Relaxed crystal structures

LiCdGe (P-6m2), relaxed in r2SCAN:
{"group": "P-6m2", "cell": {"a": 4.519, "c": 9.826}, "sites": [["Li", "1a", 0, 0, 0], ["Li", "2g", 0, 0, 0.3376], ["Cd", "1d", "1/3", "2/3", 0.5], ["Cd", "2i", "2/3", "1/3", 0.2052], ["Ge", "1f", "2/3", "1/3", 0.5], ["Ge", "2h", "1/3", "2/3", 0.127]]}

CaCdGe (P-62m), relaxed in r2SCAN:
{"group": "P-62m", "cell": {"a": 7.304, "c": 4.473}, "sites": [["Ca", "3g", 0.5813, 0, 0.5], ["Cd", "3f", 0.2546, 0, 0], ["Ge", "1b", 0, 0, 0.5], ["Ge", "2c", "1/3", "2/3", 0]]}

BaCdSb (C2/m), relaxed in r2SCAN:
{"group": "C2/m", "cell": {"a": 12.198, "b": 4.782, "c": 8.225, "beta": 124.66}, "sites": [["Ba", "4i", 0.545, 0, 0.3135], ["Cd", "4i", 0.1415, 0, 0.0637], ["Sb", "4i", 0.805, 0, 0.2626]]}

BaCdAs (Cmcm), relaxed in r2SCAN:
{"group": "Cmcm", "cell": {"a": 4.321, "b": 18.147, "c": 5.086}, "sites": [["Ba", "4c", 0, 0.1705, 0.25], ["Cd", "4c", 0, 0.9571, 0.25], ["As", "4c", 0, 0.3591, 0.25]]}

BaCdAs (C2/m), relaxed in r2SCAN:
{"group": "C2/m", "cell": {"a": 11.571, "b": 4.458, "c": 7.977, "beta": 122.6}, "sites": [["Ba", "4i", 0.5528, 0, 0.3286], ["Cd", "4i", 0.1496, 0, 0.0623], ["As", "4i", 0.8076, 0, 0.2647]]}

BaCdAs (C2/m), relaxed in r2SCAN:
{"group": "C2/m", "cell": {"a": 11.238, "b": 4.691, "c": 7.27, "beta": 100}, "sites": [["Ba", "4i", 0.6212, 0, 0.2913], ["Cd", "4i", 0.885, 0, 0.0664], ["As", "4i", 0.3214, 0, 0.2388]]}

BaCdAs (Cmc21), relaxed in r2SCAN:
{"group": "Cmc2_1", "cell": {"a": 4.569, "b": 11.344, "c": 13.884}, "sites": [["Ba", "4a", 0, 0.452, 0.144], ["Ba", "4a", 0, 0.2859, 0.8321], ["Cd", "4a", 0, 0.7451, 0.0312], ["Cd", "4a", 0, -0.0084, 0.9633], ["As", "4a", 0, 0.1625, 0.1342], ["As", "4a", 0, 0.578, 0.8803]]}

BaCdSb (Cmc21), relaxed in r2SCAN:
{"group": "Cmc2_1", "cell": {"a": 4.88, "b": 11.945, "c": 14.125}, "sites": [["Ba", "4a", 0, 0.4552, 0.137], ["Ba", "4a", 0, 0.2788, 0.8408], ["Cd", "4a", 0, 0.7496, 0.0351], ["Cd", "4a", 0, 0.9796, 0.9646], ["Sb", "4a", 0, 0.1655, 0.1384], ["Sb", "4a", 0, 0.5709, 0.884]]}

BaCdSb (C2/m), relaxed in r2SCAN:
{"group": "C2/m", "cell": {"a": 11.803, "b": 4.999, "c": 7.441, "beta": 99.54}, "sites": [["Ba", "4i", 0.6224, 0, 0.2756], ["Cd", "4i", 0.8917, 0, 0.0662], ["Sb", "4i", 0.3246, 0, 0.238]]}
